Relaxed structures: R-3m Bi2Se3(0001) on Cmc21 ZrGeTe4(010)

6 cells of Bi2Se3(0001) on 2 of ZrGeTe4(010), with [1-210] along [100]; the film is strained by +2.9% and −3.7% in the plane and +0.6% along its normal. The learned potential PET-MAD placed the film on the substrate, for up to three pairs of terminations. DFT then relaxed up to 6 Å on each side of the interface, with the rest of the substrate held and the rest of the film rigid, and the same atoms of each slab alone.

The interface (36 Bi, 12 Ge, 54 Se, 48 Te and 12 Zr atoms), relaxed in r2SCAN+rVV10:
162
Lattice="3.9951 0 0 0 22.1823 0 0 0 67.2" pbc="T T F"
Te 0.006 10.726 7.201
Te 0.006 21.817 7.201
Te 0.002 2.08 8.438
Te 0.002 13.171 8.438
Te 1.993 8.044 8.795
Te 1.993 19.135 8.795
Zr 1.999 0.023 9.321
Zr 1.999 11.114 9.321
Te 1.996 4.697 10.441
Te 1.996 15.788 10.441
Ge 3.994 7.691 10.556
Ge 3.994 18.782 10.556
Ge 1.997 2.131 11.24
Ge 1.997 13.222 11.24
Te 0.003 10.258 11.359
Te 0.003 21.349 11.359
Zr 0 5.552 12.466
Zr 0 16.643 12.466
Te 0 2.52 12.984
Te 0 13.611 12.984
Te 1.998 7.613 13.316
Te 1.998 18.704 13.316
Te 1.998 5.219 14.65
Te 1.998 16.31 14.65
Te 1.998 10.764 15.242
Te 1.998 21.855 15.242
Te 1.998 2.068 16.576
Te 1.998 13.159 16.576
Te 0 8.065 16.908
Te 0 19.157 16.908
Zr 0 0.006 17.426
Zr 0 11.097 17.426
Te 0 4.695 18.56
Te 0 15.787 18.56
Ge 1.998 7.665 18.659
Ge 1.998 18.756 18.659
Ge 0 2.119 19.361
Ge 0 13.21 19.361
Te 1.998 10.241 19.46
Te 1.998 21.332 19.46
Zr 1.998 5.552 20.593
Zr 1.998 16.643 20.593
Te 1.998 2.52 21.112
Te 1.998 13.611 21.112
Te 0 7.613 21.444
Te 0 18.704 21.444
Te 0 5.219 22.777
Te 0 16.31 22.777
Te 0 10.764 23.37
Te 0 21.855 23.37
Te 0 2.068 24.703
Te 0 13.159 24.703
Te 1.998 8.065 25.036
Te 1.998 19.157 25.036
Zr 1.998 11.092 25.545
Zr 1.998 0.007 25.564
Te 1.996 15.756 26.62
Te 1.998 4.686 26.651
Ge 0 7.686 26.777
Ge 3.995 18.768 26.784
Ge 1.997 2.129 27.509
Ge 1.996 13.197 27.466
Te 0 10.249 27.579
Te 0 21.331 27.598
Zr 3.994 16.62 28.647
Zr 0 5.587 28.661
Te 3.994 13.564 29.231
Te 0 2.528 29.272
Te 1.998 7.679 29.534
Te 1.997 18.656 29.591
Te 1.998 5.269 30.8
Te 1.997 16.176 30.755
Se 2.018 10.787 33.448
Se 2.02 3.317 33.54
Se 0.02 7.114 33.499
Se 0.019 14.477 33.486
Se 2.019 18.244 33.549
Se 0.021 21.861 33.486
Bi 0.02 9.523 35.027
Bi 2.018 13.185 35.033
Bi 0.022 2.059 35.084
Bi 2.018 5.822 35.064
Bi 0.022 16.909 35.083
Bi 2.02 20.616 35.074
Se 2.019 0.816 37.044
Se 0.02 4.519 36.99
Se 2.018 8.197 36.977
Se 0.02 11.906 36.998
Se 2.019 15.598 36.986
Se 0.021 19.284 37.007
Bi 2.02 3.176 38.945
Bi 0.022 6.873 38.945
Bi 2.02 10.57 38.945
Bi 0.022 14.267 38.945
Bi 2.02 17.964 38.945
Bi 0.022 21.661 38.945
Se 0.021 1.913 40.512
Se 2.018 5.61 40.512
Se 0.021 9.307 40.512
Se 2.018 13.004 40.512
Se 0.021 16.701 40.512
Se 2.018 20.398 40.512
Se 2.023 0.787 43.28
Se 0.025 4.484 43.28
Se 2.023 8.181 43.28
Se 0.025 11.878 43.28
Se 2.023 15.575 43.28
Se 0.025 19.272 43.28
Bi 2.025 3.22 44.845
Bi 0.027 6.917 44.845
Bi 2.025 10.614 44.845
Bi 0.027 14.311 44.845
Bi 2.025 18.008 44.845
Bi 0.027 21.705 44.845
Se 0.023 1.965 46.789
Se 2.021 5.662 46.789
Se 0.023 9.359 46.789
Se 2.021 13.056 46.789
Se 0.023 16.753 46.789
Se 2.021 20.451 46.789
Bi 2.02 0.711 48.737
Bi 0.022 4.408 48.737
Bi 2.02 8.105 48.737
Bi 0.022 11.802 48.737
Bi 2.02 15.5 48.737
Bi 0.022 19.197 48.737
Se 2.018 3.145 50.304
Se 0.021 6.843 50.304
Se 2.018 10.54 50.304
Se 0.021 14.237 50.304
Se 2.018 17.934 50.304
Se 0.021 21.631 50.304
Se 0.025 2.019 53.073
Se 2.023 5.716 53.073
Se 0.025 9.414 53.073
Se 2.023 13.111 53.073
Se 0.025 16.808 53.073
Se 2.023 20.505 53.073
Bi 2.025 0.755 54.637
Bi 0.027 4.452 54.637
Bi 2.025 8.149 54.637
Bi 0.027 11.847 54.637
Bi 2.025 15.543 54.637
Bi 0.027 19.241 54.637
Se 2.025 3.146 56.557
Se 0.027 6.843 56.557
Se 2.025 10.54 56.557
Se 0.027 14.237 56.557
Se 2.025 17.934 56.557
Se 0.027 21.631 56.557
Bi 0.026 1.843 58.5
Bi 2.023 5.54 58.5
Bi 0.026 9.237 58.5
Bi 2.023 12.934 58.5
Bi 0.026 16.631 58.5
Bi 2.023 20.328 58.5
Se 2.023 0.574 60.049
Se 0.026 4.271 60.049
Se 2.023 7.968 60.049
Se 0.026 11.665 60.049
Se 2.023 15.362 60.049
Se 0.026 19.059 60.049

The strained slab of R-3m Bi2Se3(0001) alone (36 Bi and 54 Se atoms), relaxed in r2SCAN+rVV10:
90
Lattice="3.9951 0 0 0 22.1823 0 0 0 40.32" pbc="T T F"
Se 2.019 3.414 6.876
Se 0.022 7.11 6.874
Se 2.019 10.806 6.878
Se 0.021 14.505 6.875
Se 2.019 18.201 6.875
Se 0.021 21.898 6.877
Bi 0.022 2.136 8.433
Bi 2.019 5.835 8.433
Bi 0.022 9.529 8.434
Bi 2.019 13.228 8.433
Bi 0.022 16.925 8.433
Bi 2.019 20.621 8.434
Se 2.019 0.831 10.375
Se 0.021 4.528 10.375
Se 2.019 8.225 10.376
Se 0.022 11.922 10.375
Se 2.019 15.619 10.375
Se 0.021 19.316 10.376
Bi 2.02 3.205 12.315
Bi 0.023 6.902 12.315
Bi 2.02 10.6 12.315
Bi 0.023 14.296 12.315
Bi 2.02 17.994 12.315
Bi 0.023 21.691 12.315
Se 0.021 1.942 13.882
Se 2.019 5.639 13.882
Se 0.021 9.337 13.882
Se 2.019 13.034 13.882
Se 0.021 16.731 13.882
Se 2.019 20.428 13.882
Se 2.023 0.817 16.651
Se 0.026 4.514 16.651
Se 2.023 8.211 16.651
Se 0.026 11.908 16.651
Se 2.023 15.605 16.651
Se 0.026 19.302 16.651
Bi 2.026 3.249 18.215
Bi 0.028 6.946 18.215
Bi 2.026 10.643 18.215
Bi 0.028 14.341 18.215
Bi 2.026 18.038 18.215
Bi 0.028 21.735 18.215
Se 0.024 1.995 20.16
Se 2.022 5.692 20.16
Se 0.024 9.389 20.16
Se 2.022 13.086 20.16
Se 0.024 16.783 20.16
Se 2.022 20.48 20.16
Bi 2.02 0.741 22.108
Bi 0.023 4.438 22.108
Bi 2.02 8.135 22.108
Bi 0.023 11.832 22.108
Bi 2.02 15.529 22.108
Bi 0.023 19.226 22.108
Se 2.019 3.175 23.675
Se 0.021 6.872 23.675
Se 2.019 10.569 23.675
Se 0.021 14.266 23.675
Se 2.019 17.963 23.675
Se 0.021 21.66 23.675
Se 0.026 2.049 26.443
Se 2.023 5.746 26.443
Se 0.026 9.443 26.443
Se 2.023 13.14 26.443
Se 0.026 16.837 26.443
Se 2.023 20.534 26.443
Bi 2.026 0.785 28.008
Bi 0.028 4.482 28.008
Bi 2.026 8.179 28.008
Bi 0.028 11.876 28.008
Bi 2.026 15.573 28.008
Bi 0.028 19.27 28.008
Se 2.026 3.176 29.928
Se 0.028 6.873 29.928
Se 2.026 10.57 29.928
Se 0.028 14.267 29.928
Se 2.026 17.964 29.928
Se 0.028 21.661 29.928
Bi 0.026 1.873 31.871
Bi 2.024 5.57 31.871
Bi 0.026 9.267 31.871
Bi 2.024 12.964 31.871
Bi 0.026 16.661 31.871
Bi 2.024 20.358 31.871
Se 2.024 0.603 33.419
Se 0.026 4.3 33.419
Se 2.024 7.997 33.419
Se 0.026 11.694 33.419
Se 2.024 15.391 33.419
Se 0.026 19.088 33.419
